Relaxed structures: monolayer PtTe2 on Pt(100)

The learned potential PET-MAD placed the sheet on the contact. DFT then relaxed the sheet and the contact's outer planes.

The sheet on a slab of the contact (Pt78Te16), relaxed in r2SCAN+rVV10:
94
Lattice="3.9586 0 0 0 27.4259 0 0 0 27.0785" pbc="T T F"
Pt 0 0 7.069
Pt 1.979 1.959 7.069
Pt 0 3.918 7.069
Pt 1.979 5.877 7.069
Pt 0 7.836 7.069
Pt 1.979 9.795 7.069
Pt 0 11.754 7.069
Pt 1.979 13.713 7.069
Pt 0 15.672 7.069
Pt 1.979 17.631 7.069
Pt 0 19.59 7.069
Pt 1.979 21.549 7.069
Pt 0 23.508 7.069
Pt 1.979 25.467 7.069
Pt 1.979 0 8.97
Pt 0 1.959 8.97
Pt 1.979 3.918 8.97
Pt 0 5.877 8.97
Pt 1.979 7.836 8.97
Pt 0 9.795 8.97
Pt 1.979 11.754 8.97
Pt 0 13.713 8.97
Pt 1.979 15.672 8.97
Pt 0 17.631 8.97
Pt 1.979 19.59 8.97
Pt 0 21.549 8.97
Pt 1.979 23.508 8.97
Pt 0 25.467 8.97
Pt 0 0 10.901
Pt 1.979 1.959 10.901
Pt 0 3.918 10.901
Pt 1.979 5.877 10.901
Pt 0 7.836 10.901
Pt 1.979 9.795 10.901
Pt 0 11.754 10.901
Pt 1.979 13.713 10.901
Pt 0 15.672 10.901
Pt 1.979 17.631 10.901
Pt 0 19.59 10.901
Pt 1.979 21.549 10.901
Pt 0 23.508 10.901
Pt 1.979 25.467 10.901
Pt 1.979 0 12.85
Pt 0 1.959 12.85
Pt 1.979 3.918 12.85
Pt 0 5.877 12.85
Pt 1.979 7.836 12.85
Pt 0 9.795 12.85
Pt 1.979 11.754 12.85
Pt 0 13.713 12.85
Pt 1.979 15.672 12.85
Pt 0 17.631 12.85
Pt 1.979 19.59 12.85
Pt 0 21.549 12.85
Pt 1.979 23.508 12.85
Pt 0 25.467 12.85
Pt 1.933 1.974 14.802
Pt 3.92 3.895 14.843
Pt 2.014 5.895 14.834
Pt 0.051 7.81 14.814
Pt 3.923 11.746 14.801
Pt 0.046 15.687 14.802
Pt 2.018 17.608 14.844
Pt 3.924 19.608 14.833
Pt 1.928 21.523 14.813
Pt 2.015 25.459 14.8
Pt 1.984 9.797 14.891
Pt 1.961 13.707 14.932
Pt 3.953 23.51 14.892
Pt 0.018 27.42 14.934
Te 0.916 5.008 17.035
Te 1.058 18.72 17.035
Te 3.052 1.529 17.074
Te 2.979 8.533 17.076
Te 0.968 11.925 17.148
Te 2.88 15.241 17.072
Te 2.953 22.247 17.076
Te 1.004 25.641 17.144
Pt 2.931 6.187 18.444
Pt 3.001 19.9 18.444
Pt 1.043 2.735 18.468
Pt 0.961 9.627 18.537
Pt 0.929 16.446 18.466
Pt 1.012 23.342 18.536
Pt 2.978 13.036 18.576
Pt 2.952 26.75 18.576
Te 2.986 3.903 19.859
Te 0.97 7.301 19.878
Te 2.946 17.616 19.857
Te 1.003 21.016 19.877
Te 0.99 0.497 19.963
Te 2.938 10.737 19.98
Te 0.981 14.21 19.962
Te 2.993 24.452 19.979

The sheet on a slab of the contact (Pt92Te16), relaxed in r2SCAN+rVV10:
108
Lattice="3.9586 0 0 0 27.4259 0 0 0 29.0621" pbc="T T F"
Pt 1.979 0 7.082
Pt 0 1.959 7.082
Pt 1.979 3.918 7.082
Pt 0 5.877 7.082
Pt 1.979 7.836 7.082
Pt 0 9.795 7.082
Pt 1.979 11.754 7.082
Pt 0 13.713 7.082
Pt 1.979 15.672 7.082
Pt 0 17.631 7.082
Pt 1.979 19.59 7.082
Pt 0 21.549 7.082
Pt 1.979 23.508 7.082
Pt 0 25.467 7.082
Pt 0 0 8.987
Pt 1.979 1.959 8.987
Pt 0 3.918 8.987
Pt 1.979 5.877 8.987
Pt 0 7.836 8.987
Pt 1.979 9.795 8.987
Pt 0 11.754 8.987
Pt 1.979 13.713 8.987
Pt 0 15.672 8.987
Pt 1.979 17.631 8.987
Pt 0 19.59 8.987
Pt 1.979 21.549 8.987
Pt 0 23.508 8.987
Pt 1.979 25.467 8.987
Pt 1.979 0 10.923
Pt 0 1.959 10.923
Pt 1.979 3.918 10.923
Pt 0 5.877 10.923
Pt 1.979 7.836 10.923
Pt 0 9.795 10.923
Pt 1.979 11.754 10.923
Pt 0 13.713 10.923
Pt 1.979 15.672 10.923
Pt 0 17.631 10.923
Pt 1.979 19.59 10.923
Pt 0 21.549 10.923
Pt 1.979 23.508 10.923
Pt 0 25.467 10.923
Pt 0 0 12.866
Pt 1.979 1.959 12.866
Pt 0 3.918 12.866
Pt 1.979 5.877 12.866
Pt 0 7.836 12.866
Pt 1.979 9.795 12.866
Pt 0 11.754 12.866
Pt 1.979 13.713 12.866
Pt 0 15.672 12.866
Pt 1.979 17.631 12.866
Pt 0 19.59 12.866
Pt 1.979 21.549 12.866
Pt 0 23.508 12.866
Pt 1.979 25.467 12.866
Pt 1.979 0 14.823
Pt 0 1.959 14.823
Pt 1.979 3.918 14.823
Pt 0 5.877 14.823
Pt 1.979 7.836 14.823
Pt 0 9.795 14.823
Pt 1.979 11.754 14.823
Pt 0 13.713 14.823
Pt 1.979 15.672 14.823
Pt 0 17.631 14.823
Pt 1.979 19.59 14.823
Pt 0 21.549 14.823
Pt 1.979 23.508 14.823
Pt 0 25.467 14.823
Pt 1.934 1.971 16.772
Pt 3.92 3.895 16.814
Pt 2.014 5.896 16.808
Pt 0.053 7.81 16.783
Pt 3.92 11.744 16.769
Pt 0.046 15.685 16.772
Pt 2.018 17.608 16.815
Pt 3.924 19.609 16.807
Pt 1.926 21.523 16.783
Pt 2.018 25.457 16.768
Pt 1.986 9.798 16.866
Pt 1.957 13.705 16.916
Pt 3.951 23.511 16.868
Pt 0.022 27.418 16.918
Te 3.049 1.534 19.045
Te 0.914 5.007 19.002
Te 2.986 8.539 19.043
Te 2.882 15.245 19.043
Te 1.06 18.72 19.002
Te 2.946 22.253 19.043
Te 0.973 11.938 19.112
Te 0.998 25.653 19.108
Pt 1.04 2.738 20.442
Pt 2.932 6.191 20.41
Pt 0.932 16.45 20.441
Pt 3 19.905 20.41
Pt 0.967 9.634 20.503
Pt 2.985 13.041 20.55
Pt 1.005 23.349 20.502
Pt 2.945 26.756 20.549
Te 2.98 3.91 21.832
Te 0.971 7.306 21.844
Te 2.951 17.622 21.83
Te 1.002 21.021 21.843
Te 0.985 0.5 21.938
Te 2.947 10.74 21.948
Te 0.986 14.213 21.937
Te 2.983 24.455 21.946
